Relaxed structures from a DFT study of the fcc Rh(001) / 6.9 C atoms per nm² / fcc Rh(001) junction

They can include metastable forms and reference structures, such as a clean host or a free molecule. Learned potentials proposed many of the starting structures, and made any amorphous part.

The stack (C4Rh80), relaxed in r2SCAN under constraints:
84
Lattice="7.6012 0 0 0 7.6012 0 0 0 31" pbc="T T F"
Rh 1.9 0 6.5
Rh 5.701 0 6.5
Rh 0 1.9 6.5
Rh 3.801 1.9 6.5
Rh 1.9 3.801 6.5
Rh 5.701 3.801 6.5
Rh 0 5.701 6.5
Rh 3.801 5.701 6.5
Rh 0 0 8.4
Rh 3.801 0 8.4
Rh 1.9 1.9 8.4
Rh 5.701 1.9 8.4
Rh 0 3.801 8.4
Rh 3.801 3.801 8.4
Rh 1.9 5.701 8.4
Rh 5.701 5.701 8.4
Rh 1.901 0.004 10.221
Rh 3.829 1.925 10.287
Rh 7.574 1.924 10.285
Rh 1.901 3.8 10.287
Rh 5.701 3.8 10.299
Rh 3.829 5.675 10.295
Rh 7.575 5.675 10.294
Rh 5.702 7.6 10.286
Rh 7.501 0.014 12.249
C 1.903 0.052 12.214
Rh 1.895 2.016 12.244
Rh 3.848 3.787 12.246
Rh 7.554 3.78 12.241
Rh 1.899 5.626 12.227
Rh 5.704 5.675 12.241
Rh 3.905 0.01 12.251
Rh 5.707 1.918 12.266
Rh 3.841 1.917 14.177
Rh 7.544 1.906 14.245
Rh 1.875 3.698 14.236
Rh 5.712 3.799 14.207
Rh 3.904 5.682 14.237
Rh 5.718 7.597 14.23
Rh 1.872 0.047 14.27
C 1.903 5.645 14.328
Rh 7.498 5.688 14.252
Rh 1.804 1.872 16.219
C 3.781 1.896 16.225
Rh 5.764 1.869 16.2
Rh 7.56 3.787 16.152
Rh 3.822 3.876 16.233
Rh 5.699 5.718 16.208
Rh 3.819 7.517 16.246
Rh 7.559 7.588 16.23
Rh 1.896 5.712 16.319
Rh 7.586 1.787 18.213
Rh 1.969 3.807 18.222
Rh 5.615 3.814 18.22
C 7.593 3.784 18.178
Rh 3.801 5.719 18.214
Rh 7.58 5.785 18.2
Rh 1.887 7.578 18.222
Rh 5.689 7.569 18.223
Rh 3.793 1.87 18.277
Rh 1.907 1.864 20.17
Rh 5.675 1.863 20.171
Rh 3.792 3.795 20.177
Rh 7.592 3.788 20.224
Rh 1.912 5.712 20.176
Rh 5.669 5.712 20.178
Rh 3.791 7.584 20.158
Rh 7.591 7.587 20.181
Rh 3.791 1.888 22.061
Rh 7.591 1.888 22.061
Rh 1.891 3.788 22.061
Rh 5.691 3.788 22.061
Rh 3.791 5.688 22.061
Rh 7.591 5.688 22.061
Rh 1.891 7.588 22.061
Rh 5.691 7.588 22.061
Rh 1.891 1.888 23.961
Rh 5.691 1.888 23.961
Rh 3.791 3.788 23.961
Rh 7.591 3.788 23.961
Rh 1.891 5.688 23.961
Rh 5.691 5.688 23.961
Rh 3.791 7.588 23.961
Rh 7.591 7.588 23.961

The stack (C4Rh80), relaxed in r2SCAN under constraints:
84
Lattice="7.6012 0 0 0 7.6012 0 0 0 31" pbc="T T F"
Rh 1.9 0 6.5
Rh 5.701 0 6.5
Rh 0 1.9 6.5
Rh 3.801 1.9 6.5
Rh 1.9 3.801 6.5
Rh 5.701 3.801 6.5
Rh 0 5.701 6.5
Rh 3.801 5.701 6.5
Rh 0 0 8.4
Rh 3.801 0 8.4
Rh 1.9 1.9 8.4
Rh 5.701 1.9 8.4
Rh 0 3.801 8.4
Rh 3.801 3.801 8.4
Rh 1.9 5.701 8.4
Rh 5.701 5.701 8.4
Rh 3.801 1.9 10.242
Rh 7.6 1.896 10.281
Rh 1.885 3.816 10.29
Rh 5.718 3.823 10.287
Rh 3.805 5.702 10.282
Rh 7.596 5.706 10.305
Rh 1.878 7.584 10.287
Rh 5.722 7.579 10.282
Rh 1.821 1.878 12.241
Rh 5.778 1.88 12.25
Rh 7.587 3.801 12.189
Rh 3.824 3.88 12.241
Rh 1.9 5.715 12.189
Rh 5.708 5.714 12.234
Rh 3.821 7.524 12.25
Rh 7.589 7.594 12.233
C 3.798 1.903 12.322
Rh 7.562 5.741 14.249
Rh 5.712 7.591 14.21
Rh 1.915 0.095 14.298
Rh 0.002 1.789 14.264
Rh 1.956 3.746 14.312
C 7.547 3.73 14.253
Rh 5.606 3.785 14.298
Rh 3.912 5.7 14.264
C 1.972 5.756 14.253
Rh 3.804 1.897 14.361
C 5.72 7.584 16.247
Rh 0.097 0.006 16.314
Rh 3.738 0.003 16.308
Rh 1.927 1.896 16.327
Rh 5.698 1.965 16.307
Rh 3.806 3.775 16.326
Rh 5.696 5.605 16.313
Rh 0.017 3.771 16.355
Rh 1.931 5.686 16.354
Rh 0.039 1.905 18.249
Rh 1.919 3.783 18.226
Rh 0.033 5.669 18.244
Rh 3.797 5.663 18.249
Rh 3.794 1.909 18.257
Rh 5.713 3.785 18.251
Rh 1.917 7.591 18.251
Rh 5.716 7.588 18.301
Rh 1.915 1.888 20.166
Rh 5.716 1.891 20.156
Rh 0.016 3.787 20.162
Rh 3.814 3.787 20.166
Rh 1.915 5.687 20.162
Rh 5.717 5.682 20.154
Rh 0.02 7.587 20.154
Rh 3.811 7.588 20.156
Rh 0.015 1.887 22.053
Rh 3.815 1.887 22.053
Rh 1.915 3.787 22.053
Rh 5.716 3.787 22.053
Rh 0.015 5.688 22.053
Rh 3.815 5.688 22.053
Rh 1.915 7.588 22.053
Rh 5.716 7.588 22.053
Rh 1.915 1.887 23.953
Rh 5.716 1.887 23.953
Rh 0.015 3.787 23.953
Rh 3.815 3.787 23.953
Rh 1.915 5.688 23.953
Rh 5.716 5.688 23.953
Rh 0.015 7.588 23.953
Rh 3.815 7.588 23.953

The stack (C4Rh80), relaxed in r2SCAN under constraints:
84
Lattice="7.6012 0 0 0 7.6012 0 0 0 31" pbc="T T F"
Rh 1.9 0 6.5
Rh 5.701 0 6.5
Rh 0 1.9 6.5
Rh 3.801 1.9 6.5
Rh 1.9 3.801 6.5
Rh 5.701 3.801 6.5
Rh 0 5.701 6.5
Rh 3.801 5.701 6.5
Rh 0 0 8.4
Rh 3.801 0 8.4
Rh 1.9 1.9 8.4
Rh 5.701 1.9 8.4
Rh 0 3.801 8.4
Rh 3.801 3.801 8.4
Rh 1.9 5.701 8.4
Rh 5.701 5.701 8.4
Rh 3.802 5.7 10.241
Rh 1.876 0.006 10.284
Rh 5.725 0.022 10.287
Rh 3.816 1.9 10.284
Rh 7.587 1.901 10.299
Rh 1.876 3.794 10.286
Rh 5.725 3.778 10.288
Rh 7.599 5.701 10.284
Rh 1.886 1.899 12.122
Rh 3.829 0.076 12.249
Rh 7.582 7.599 12.246
Rh 5.736 1.892 12.264
Rh 3.827 3.721 12.252
Rh 7.586 3.804 12.251
Rh 1.801 5.704 12.259
C 3.796 5.699 12.291
Rh 5.797 5.707 12.273
C 1.918 1.909 14.08
Rh 3.892 1.875 14.241
Rh 7.54 1.877 14.222
Rh 5.735 3.794 14.19
Rh 0.004 5.726 14.237
Rh 1.883 3.88 14.26
Rh 3.801 5.727 14.317
Rh 1.884 7.533 14.274
Rh 5.735 7.594 14.256
Rh 5.716 1.793 16.237
Rh 1.908 1.88 16.221
Rh 0.073 3.849 16.233
Rh 3.746 3.842 16.233
C 5.71 3.789 16.239
Rh 1.904 5.739 16.242
Rh 5.717 5.793 16.236
Rh 3.831 7.568 16.231
Rh 7.595 7.56 16.23
Rh 3.892 1.881 18.225
Rh 7.533 1.881 18.225
Rh 1.91 3.915 18.22
Rh 0.011 5.734 18.231
Rh 3.811 5.734 18.23
Rh 1.911 7.52 18.203
Rh 5.712 7.575 18.222
C 1.911 1.92 18.274
Rh 5.712 3.827 18.286
Rh 5.711 1.903 20.18
Rh 3.829 3.837 20.181
Rh 7.593 3.837 20.182
Rh 1.91 5.715 20.185
Rh 5.711 5.717 20.166
Rh 3.834 7.587 20.189
Rh 7.588 7.587 20.188
Rh 1.911 1.911 20.26
Rh 1.91 0.011 22.074
Rh 5.711 0.011 22.074
Rh 0.01 1.911 22.074
Rh 3.811 1.911 22.074
Rh 1.91 3.811 22.074
Rh 5.711 3.811 22.074
Rh 0.01 5.711 22.074
Rh 3.811 5.711 22.074
Rh 0.01 0.011 23.974
Rh 3.811 0.011 23.974
Rh 1.91 1.911 23.974
Rh 5.711 1.911 23.974
Rh 0.01 3.811 23.974
Rh 3.811 3.811 23.974
Rh 1.91 5.711 23.974
Rh 5.711 5.711 23.974

The stack (C4Rh80), relaxed in r2SCAN under constraints:
84
Lattice="7.6012 0 0 0 7.6012 0 0 0 31" pbc="T T F"
Rh 1.9 0 6.5
Rh 5.701 0 6.5
Rh 0 1.9 6.5
Rh 3.801 1.9 6.5
Rh 1.9 3.801 6.5
Rh 5.701 3.801 6.5
Rh 0 5.701 6.5
Rh 3.801 5.701 6.5
Rh 0 0 8.4
Rh 3.801 0 8.4
Rh 1.9 1.9 8.4
Rh 5.701 1.9 8.4
Rh 0 3.801 8.4
Rh 3.801 3.801 8.4
Rh 1.9 5.701 8.4
Rh 5.701 5.701 8.4
Rh 1.899 0 10.291
Rh 5.701 0 10.294
Rh 0 1.899 10.292
Rh 3.801 1.9 10.288
Rh 1.9 3.8 10.288
Rh 5.701 3.802 10.292
Rh 0 5.701 10.294
Rh 3.802 5.701 10.291
Rh 0.002 0.002 12.221
Rh 3.799 0.001 12.209
Rh 1.901 1.901 12.201
Rh 5.7 1.902 12.209
Rh 0.001 3.799 12.209
Rh 3.8 3.8 12.201
Rh 1.902 5.7 12.209
Rh 5.699 5.699 12.221
Rh 1.918 0.013 14.085
Rh 5.683 0.018 14.073
Rh 0.013 1.917 14.085
Rh 3.787 1.914 14.097
Rh 1.914 3.787 14.097
Rh 5.688 3.784 14.085
Rh 0.018 5.683 14.073
Rh 3.783 5.688 14.085
Rh 1.902 1.903 16.001
Rh 3.799 3.798 16.001
Rh 0.046 0.046 16.092
Rh 3.699 0.006 16.076
Rh 5.695 2.002 16.076
Rh 0.006 3.699 16.076
Rh 2.002 5.695 16.076
Rh 5.655 5.655 16.092
C 5.636 0.065 16.212
C 0.065 5.636 16.212
C 1.835 1.835 18.061
C 3.866 3.867 18.061
Rh 3.844 1.857 18.157
Rh 7.5 1.896 18.172
Rh 1.856 3.845 18.157
Rh 5.802 3.806 18.172
Rh 7.599 5.703 18.247
Rh 3.806 5.802 18.172
Rh 1.895 7.5 18.171
Rh 5.703 7.6 18.247
Rh 1.883 1.884 20.199
Rh 5.719 1.888 20.182
Rh 3.818 3.818 20.199
Rh 7.583 3.814 20.182
Rh 1.887 5.72 20.182
Rh 5.715 5.715 20.169
Rh 3.813 7.583 20.182
Rh 7.587 7.588 20.169
Rh 1.9 0 22.053
Rh 5.701 0 22.053
Rh 0 1.901 22.053
Rh 3.8 1.901 22.053
Rh 1.9 3.801 22.053
Rh 5.701 3.801 22.053
Rh 0 5.701 22.053
Rh 3.8 5.701 22.053
Rh 0 0 23.953
Rh 3.8 0 23.953
Rh 1.9 1.901 23.953
Rh 5.701 1.901 23.953
Rh 0 3.801 23.953
Rh 3.8 3.801 23.953
Rh 1.9 5.701 23.953
Rh 5.701 5.701 23.953

The stack (C4Rh80), relaxed in r2SCAN under constraints:
84
Lattice="7.6012 0 0 0 7.6012 0 0 0 31" pbc="T T F"
Rh 1.9 0 6.5
Rh 5.701 0 6.5
Rh 0 1.9 6.5
Rh 3.801 1.9 6.5
Rh 1.9 3.801 6.5
Rh 5.701 3.801 6.5
Rh 0 5.701 6.5
Rh 3.801 5.701 6.5
Rh 0 0 8.4
Rh 3.801 0 8.4
Rh 1.9 1.9 8.4
Rh 5.701 1.9 8.4
Rh 0 3.801 8.4
Rh 3.801 3.801 8.4
Rh 1.9 5.701 8.4
Rh 5.701 5.701 8.4
Rh 1.879 0.004 10.272
Rh 5.719 0.015 10.254
Rh 0.004 1.925 10.281
Rh 3.797 1.922 10.272
Rh 1.877 3.796 10.282
Rh 5.724 3.782 10.279
Rh 0.018 5.678 10.278
Rh 3.785 5.683 10.254
Rh 1.886 1.915 12.133
Rh 3.758 0.043 12.294
C 5.766 0.065 12.339
Rh 5.734 2.018 12.306
Rh 3.805 3.698 12.291
Rh 0.004 3.797 12.29
C 3.735 5.635 12.339
Rh 5.769 5.633 12.32
Rh 1.783 5.667 12.307
Rh 0.102 7.597 12.291
C 1.921 1.881 14.079
Rh 3.888 1.912 14.346
Rh 7.549 1.913 14.336
Rh 1.888 3.853 14.336
Rh 1.889 7.515 14.347
Rh 5.737 3.792 14.35
Rh 0.009 5.665 14.35
Rh 3.811 5.67 14.397
Rh 5.732 7.591 14.397
Rh 1.915 1.886 16.265
Rh 5.72 1.888 16.291
Rh 3.86 3.819 16.276
Rh 7.576 3.825 16.28
Rh 1.912 5.681 16.291
Rh 5.724 5.678 16.277
Rh 3.852 7.55 16.273
Rh 7.583 7.542 16.276
Rh 3.915 1.883 18.223
Rh 7.523 1.884 18.222
Rh 5.718 3.808 18.221
Rh 1.917 3.88 18.222
Rh 3.841 5.684 18.218
Rh 7.593 5.684 18.221
Rh 1.918 7.486 18.222
Rh 5.718 7.561 18.219
C 1.918 1.883 18.28
Rh 5.718 1.885 20.182
Rh 3.842 3.81 20.186
Rh 7.592 3.81 20.186
Rh 1.916 5.684 20.18
Rh 5.717 5.685 20.169
Rh 3.842 7.559 20.186
Rh 7.592 7.56 20.186
Rh 1.918 1.883 20.259
Rh 0.016 1.884 22.073
Rh 3.817 1.884 22.073
Rh 1.917 3.784 22.073
Rh 5.717 3.784 22.073
Rh 0.016 5.685 22.073
Rh 3.817 5.685 22.073
Rh 1.917 7.585 22.073
Rh 5.717 7.585 22.073
Rh 1.917 1.884 23.973
Rh 5.717 1.884 23.973
Rh 0.016 3.784 23.973
Rh 3.817 3.784 23.973
Rh 1.917 5.685 23.973
Rh 5.717 5.685 23.973
Rh 0.016 7.585 23.973
Rh 3.817 7.585 23.973

The stack (C4Rh80), relaxed in r2SCAN under constraints:
84
Lattice="7.6012 0 0 0 7.6012 0 0 0 31" pbc="T T F"
Rh 1.9 0 6.5
Rh 5.701 0 6.5
Rh 0 1.9 6.5
Rh 3.801 1.9 6.5
Rh 1.9 3.801 6.5
Rh 5.701 3.801 6.5
Rh 0 5.701 6.5
Rh 3.801 5.701 6.5
Rh 0 0 8.4
Rh 3.801 0 8.4
Rh 1.9 1.9 8.4
Rh 5.701 1.9 8.4
Rh 0 3.801 8.4
Rh 3.801 3.801 8.4
Rh 1.9 5.701 8.4
Rh 5.701 5.701 8.4
Rh 5.702 3.799 10.245
Rh 1.895 0.011 10.302
Rh 5.706 0.002 10.285
Rh 0.022 1.878 10.283
Rh 3.778 1.884 10.289
Rh 1.899 3.79 10.281
Rh 0.011 5.724 10.286
Rh 3.791 5.717 10.286
Rh 1.892 5.7 12.149
Rh 0.005 0.026 12.243
Rh 3.802 0.018 12.195
Rh 1.879 1.888 12.242
Rh 3.721 3.766 12.248
Rh 5.724 5.779 12.243
Rh 5.726 1.824 12.254
Rh 0.078 3.767 12.261
C 5.699 3.806 12.33
C 1.885 5.612 14.133
C 3.867 0.048 14.257
Rh 5.811 0.035 14.266
Rh 1.852 0.056 14.257
Rh 0.004 1.892 14.302
Rh 3.803 1.983 14.321
Rh 1.891 3.659 14.284
Rh 3.862 5.636 14.292
Rh 7.533 5.687 14.266
Rh 5.702 3.745 14.368
Rh 7.589 0.084 16.309
Rh 1.902 1.898 16.334
Rh 5.703 1.894 16.318
Rh 3.809 3.737 16.33
Rh 7.591 3.681 16.308
Rh 1.956 5.661 16.319
Rh 5.6 5.665 16.329
Rh 3.811 0.015 16.354
C 7.556 5.685 16.351
Rh 1.915 0.009 18.247
Rh 3.798 1.883 18.235
Rh 5.676 0.009 18.254
Rh 7.597 1.881 18.258
Rh 1.92 3.753 18.254
Rh 5.672 3.752 18.264
Rh 3.793 5.677 18.252
Rh 7.594 5.681 18.337
Rh 1.896 1.88 20.171
Rh 5.695 1.88 20.174
Rh 3.795 3.781 20.173
Rh 7.596 3.771 20.167
Rh 1.906 5.681 20.163
Rh 5.685 5.681 20.166
Rh 3.795 7.583 20.169
Rh 7.597 7.592 20.165
Rh 3.796 1.881 22.062
Rh 7.596 1.881 22.062
Rh 1.895 3.781 22.062
Rh 5.696 3.781 22.062
Rh 3.796 5.681 22.062
Rh 7.596 5.681 22.062
Rh 1.895 7.582 22.062
Rh 5.696 7.582 22.062
Rh 1.895 1.881 23.962
Rh 5.696 1.881 23.962
Rh 3.796 3.781 23.962
Rh 7.596 3.781 23.962
Rh 1.895 5.681 23.962
Rh 5.696 5.681 23.962
Rh 3.796 7.582 23.962
Rh 7.596 7.582 23.962

The stack (C4Rh80), relaxed in r2SCAN under constraints:
84
Lattice="7.6012 0 0 0 7.6012 0 0 0 31" pbc="T T F"
Rh 1.9 0 6.5
Rh 5.701 0 6.5
Rh 0 1.9 6.5
Rh 3.801 1.9 6.5
Rh 1.9 3.801 6.5
Rh 5.701 3.801 6.5
Rh 0 5.701 6.5
Rh 3.801 5.701 6.5
Rh 0 0 8.4
Rh 3.801 0 8.4
Rh 1.9 1.9 8.4
Rh 5.701 1.9 8.4
Rh 0 3.801 8.4
Rh 3.801 3.801 8.4
Rh 1.9 5.701 8.4
Rh 5.701 5.701 8.4
Rh 1.9 0.001 10.29
Rh 5.701 0.014 10.295
Rh 0.001 1.902 10.293
Rh 3.8 1.901 10.29
Rh 1.899 3.8 10.293
Rh 5.701 3.788 10.298
Rh 0.013 5.701 10.299
Rh 3.787 5.701 10.295
Rh 5.698 5.704 12.111
Rh 0.029 0.028 12.21
Rh 3.773 0.029 12.199
Rh 1.902 1.899 12.22
Rh 5.703 1.904 12.213
Rh 0.029 3.771 12.222
Rh 3.773 3.771 12.21
Rh 1.897 5.699 12.212
Rh 1.915 0.037 14.144
Rh 5.696 0.109 14.14
Rh 0.045 1.884 14.135
Rh 3.763 1.886 14.145
Rh 1.917 3.757 14.135
Rh 3.692 5.706 14.14
C 5.667 5.735 14.074
Rh 5.689 3.716 14.152
Rh 0.085 5.713 14.152
Rh 3.771 0.03 16.093
Rh 1.912 1.888 16.132
Rh 0.059 0.108 16.182
Rh 5.716 1.776 16.173
Rh 0.082 3.719 16.208
Rh 3.692 3.742 16.181
Rh 2.026 5.687 16.174
Rh 5.68 5.722 16.187
C 5.648 3.693 16.313
C 0.108 5.753 16.314
C 3.839 7.564 18.132
Rh 1.856 0.002 18.209
Rh 0.056 1.878 18.223
Rh 3.8 1.946 18.209
Rh 1.923 3.744 18.223
Rh 3.803 5.59 18.219
Rh 5.813 7.599 18.219
Rh 5.732 3.75 18.307
Rh 0.051 5.671 18.308
Rh 1.911 1.89 20.183
Rh 5.757 1.879 20.185
Rh 0.043 3.758 20.17
Rh 3.825 3.765 20.186
Rh 1.923 5.645 20.185
Rh 5.745 5.657 20.182
Rh 0.036 7.578 20.187
Rh 3.833 7.57 20.221
Rh 0.033 1.868 22.069
Rh 3.834 1.868 22.069
Rh 1.933 3.768 22.069
Rh 5.734 3.768 22.069
Rh 0.033 5.668 22.069
Rh 3.834 5.668 22.069
Rh 1.933 7.569 22.069
Rh 5.734 7.569 22.069
Rh 1.933 1.868 23.969
Rh 5.734 1.868 23.969
Rh 0.033 3.768 23.969
Rh 3.834 3.768 23.969
Rh 1.933 5.668 23.969
Rh 5.734 5.668 23.969
Rh 0.033 7.569 23.969
Rh 3.834 7.569 23.969

The stack (C4Rh80), relaxed in r2SCAN under constraints:
84
Lattice="7.6012 0 0 0 7.6012 0 0 0 31" pbc="T T F"
Rh 1.9 0 6.5
Rh 5.701 0 6.5
Rh 0 1.9 6.5
Rh 3.801 1.9 6.5
Rh 1.9 3.801 6.5
Rh 5.701 3.801 6.5
Rh 0 5.701 6.5
Rh 3.801 5.701 6.5
Rh 0 0 8.4
Rh 3.801 0 8.4
Rh 1.9 1.9 8.4
Rh 5.701 1.9 8.4
Rh 0 3.801 8.4
Rh 3.801 3.801 8.4
Rh 1.9 5.701 8.4
Rh 5.701 5.701 8.4
Rh 3.795 1.901 10.206
Rh 0.007 1.9 10.286
Rh 1.876 3.831 10.287
Rh 5.727 3.831 10.295
Rh 3.803 5.702 10.295
Rh 7.6 5.701 10.305
Rh 1.876 7.57 10.288
Rh 5.728 7.571 10.295
Rh 1.788 1.9 12.244
C 3.746 1.901 12.169
Rh 5.776 1.901 12.21
Rh 0.022 3.851 12.248
Rh 0.022 7.553 12.249
Rh 3.783 3.904 12.26
Rh 1.88 5.702 12.273
Rh 5.724 5.703 12.256
Rh 3.782 7.501 12.26
Rh 0.13 1.893 14.239
Rh 1.869 3.868 14.245
Rh 5.723 3.906 14.243
Rh 0.011 5.708 14.244
Rh 3.777 5.706 14.241
Rh 1.861 7.533 14.248
Rh 5.729 7.499 14.247
Rh 3.731 1.899 14.254
C 5.784 1.903 14.251
Rh 1.805 1.863 16.238
Rh 0.019 3.836 16.159
Rh 3.777 3.899 16.231
Rh 1.9 5.715 16.199
Rh 5.69 5.718 16.219
Rh 0.017 7.537 16.243
Rh 5.745 1.865 16.277
Rh 3.777 7.501 16.254
C 3.748 1.903 16.423
Rh 7.598 1.769 18.23
Rh 1.969 3.812 18.231
Rh 5.615 3.811 18.226
C 7.592 3.761 18.183
Rh 3.794 5.712 18.216
Rh 7.594 5.765 18.207
Rh 1.89 7.545 18.234
Rh 5.697 7.545 18.229
Rh 3.785 1.86 18.368
Rh 1.897 1.847 20.201
Rh 5.687 1.848 20.196
Rh 3.793 3.79 20.198
Rh 7.593 3.774 20.238
Rh 1.915 5.697 20.193
Rh 5.671 5.696 20.194
Rh 3.793 7.558 20.182
Rh 7.593 7.568 20.197
Rh 3.793 1.872 22.081
Rh 7.593 1.872 22.081
Rh 1.893 3.773 22.081
Rh 5.693 3.773 22.081
Rh 3.793 5.673 22.081
Rh 7.593 5.673 22.081
Rh 1.893 7.573 22.081
Rh 5.693 7.573 22.081
Rh 1.893 1.872 23.981
Rh 5.693 1.872 23.981
Rh 3.793 3.773 23.981
Rh 7.593 3.773 23.981
Rh 1.893 5.673 23.981
Rh 5.693 5.673 23.981
Rh 3.793 7.573 23.981
Rh 7.593 7.573 23.981

The stack (C4Rh80), relaxed in r2SCAN under constraints:
84
Lattice="7.6012 0 0 0 7.6012 0 0 0 31" pbc="T T F"
Rh 1.9 0 6.5
Rh 5.701 0 6.5
Rh 0 1.9 6.5
Rh 3.801 1.9 6.5
Rh 1.9 3.801 6.5
Rh 5.701 3.801 6.5
Rh 0 5.701 6.5
Rh 3.801 5.701 6.5
Rh 0 0 8.4
Rh 3.801 0 8.4
Rh 1.9 1.9 8.4
Rh 5.701 1.9 8.4
Rh 0 3.801 8.4
Rh 3.801 3.801 8.4
Rh 1.9 5.701 8.4
Rh 5.701 5.701 8.4
Rh 5.713 3.815 10.225
Rh 0.022 1.876 10.277
Rh 3.782 1.878 10.258
Rh 1.885 3.815 10.276
Rh 0.016 5.728 10.294
Rh 3.785 5.727 10.275
Rh 1.878 7.587 10.288
Rh 5.722 7.583 10.276
C 5.727 3.872 12.23
Rh 1.899 5.732 12.214
Rh 5.755 1.828 12.307
Rh 1.805 1.854 12.281
Rh 0.084 3.801 12.276
Rh 3.746 3.846 12.28
Rh 5.725 5.825 12.304
Rh 3.811 7.502 12.294
Rh 0.008 7.598 12.268
C 3.743 1.832 12.398
C 1.997 5.763 14.248
Rh 5.73 0.003 14.403
Rh 1.931 0.096 14.37
Rh 0.015 1.774 14.36
C 0.015 3.729 14.42
Rh 1.998 3.749 14.38
Rh 5.656 3.796 14.39
Rh 3.937 5.744 14.382
Rh 7.584 5.772 14.356
Rh 3.841 1.866 14.452
Rh 0.018 0.015 16.366
Rh 3.862 0.01 16.358
Rh 1.955 1.872 16.371
Rh 5.726 1.872 16.353
Rh 0.027 3.783 16.423
Rh 3.855 3.784 16.368
Rh 1.958 5.721 16.383
Rh 5.72 5.72 16.368
Rh 1.949 3.795 18.244
Rh 0.036 5.71 18.243
Rh 3.842 5.699 18.248
Rh 1.94 7.6 18.246
Rh 0.038 1.888 18.253
Rh 3.842 1.894 18.257
Rh 5.732 3.797 18.251
Rh 5.739 7.599 18.258
Rh 1.939 1.898 20.169
Rh 5.739 1.898 20.171
Rh 0.04 3.798 20.164
Rh 3.838 3.798 20.169
Rh 1.939 5.698 20.167
Rh 5.741 5.698 20.169
Rh 0.039 7.597 20.169
Rh 3.839 7.598 20.169
Rh 0.039 1.898 22.059
Rh 3.839 1.898 22.059
Rh 1.939 3.798 22.059
Rh 5.74 3.798 22.059
Rh 0.039 5.698 22.059
Rh 3.839 5.698 22.059
Rh 1.939 7.599 22.059
Rh 5.74 7.599 22.059
Rh 1.939 1.898 23.959
Rh 5.74 1.898 23.959
Rh 0.039 3.798 23.959
Rh 3.839 3.798 23.959
Rh 1.939 5.698 23.959
Rh 5.74 5.698 23.959
Rh 0.039 7.599 23.959
Rh 3.839 7.599 23.959

The stack (C4Rh80), relaxed in r2SCAN under constraints:
84
Lattice="7.6012 0 0 0 7.6012 0 0 0 31" pbc="T T F"
Rh 1.9 0 6.5
Rh 5.701 0 6.5
Rh 0 1.9 6.5
Rh 3.801 1.9 6.5
Rh 1.9 3.801 6.5
Rh 5.701 3.801 6.5
Rh 0 5.701 6.5
Rh 3.801 5.701 6.5
Rh 0 0 8.4
Rh 3.801 0 8.4
Rh 1.9 1.9 8.4
Rh 5.701 1.9 8.4
Rh 0 3.801 8.4
Rh 3.801 3.801 8.4
Rh 1.9 5.701 8.4
Rh 5.701 5.701 8.4
Rh 1.894 0 10.218
Rh 3.819 1.929 10.294
Rh 7.582 1.928 10.291
Rh 1.9 3.802 10.284
Rh 5.7 3.805 10.306
Rh 3.825 5.672 10.292
Rh 7.577 5.674 10.283
Rh 5.707 7.595 10.286
C 1.843 0.003 12.215
Rh 5.72 1.934 12.201
Rh 0.006 3.821 12.248
Rh 3.8 3.816 12.231
Rh 5.726 5.647 12.245
Rh 3.858 7.584 12.22
Rh 7.499 7.573 12.245
Rh 1.882 2.002 12.256
Rh 1.88 5.602 12.269
Rh 0.11 1.938 14.318
Rh 3.753 1.983 14.279
C 5.775 1.96 14.261
Rh 1.863 3.805 14.276
Rh 5.753 3.897 14.253
Rh 3.802 5.595 14.254
Rh 0.019 5.651 14.301
Rh 5.799 7.539 14.288
Rh 1.809 7.589 14.319
C 3.794 7.58 14.272
Rh 3.798 0.046 16.338
Rh 1.864 1.91 16.324
Rh 3.787 3.688 16.317
Rh 0.034 3.791 16.315
Rh 1.814 5.67 16.301
Rh 5.815 5.671 16.311
Rh 0.026 7.591 16.335
Rh 5.749 1.908 16.353
C 3.816 5.635 16.358
Rh 0.016 1.89 18.234
Rh 1.883 0.013 18.255
Rh 5.743 0.009 18.251
Rh 3.807 1.894 18.254
Rh 1.884 3.763 18.263
Rh 5.743 3.767 18.254
Rh 0.015 5.687 18.257
Rh 3.812 5.682 18.34
Rh 1.912 1.887 20.174
Rh 5.715 1.887 20.171
Rh 0.012 3.788 20.172
Rh 3.813 3.778 20.169
Rh 1.902 5.689 20.167
Rh 5.724 5.69 20.166
Rh 0.011 7.589 20.173
Rh 3.814 7.6 20.163
Rh 0.012 1.888 22.063
Rh 3.813 1.888 22.063
Rh 1.912 3.788 22.063
Rh 5.713 3.788 22.063
Rh 0.012 5.689 22.063
Rh 3.813 5.689 22.063
Rh 1.912 7.589 22.063
Rh 5.713 7.589 22.063
Rh 1.912 1.888 23.963
Rh 5.713 1.888 23.963
Rh 0.012 3.788 23.963
Rh 3.813 3.788 23.963
Rh 1.912 5.689 23.963
Rh 5.713 5.689 23.963
Rh 0.012 7.589 23.963
Rh 3.813 7.589 23.963
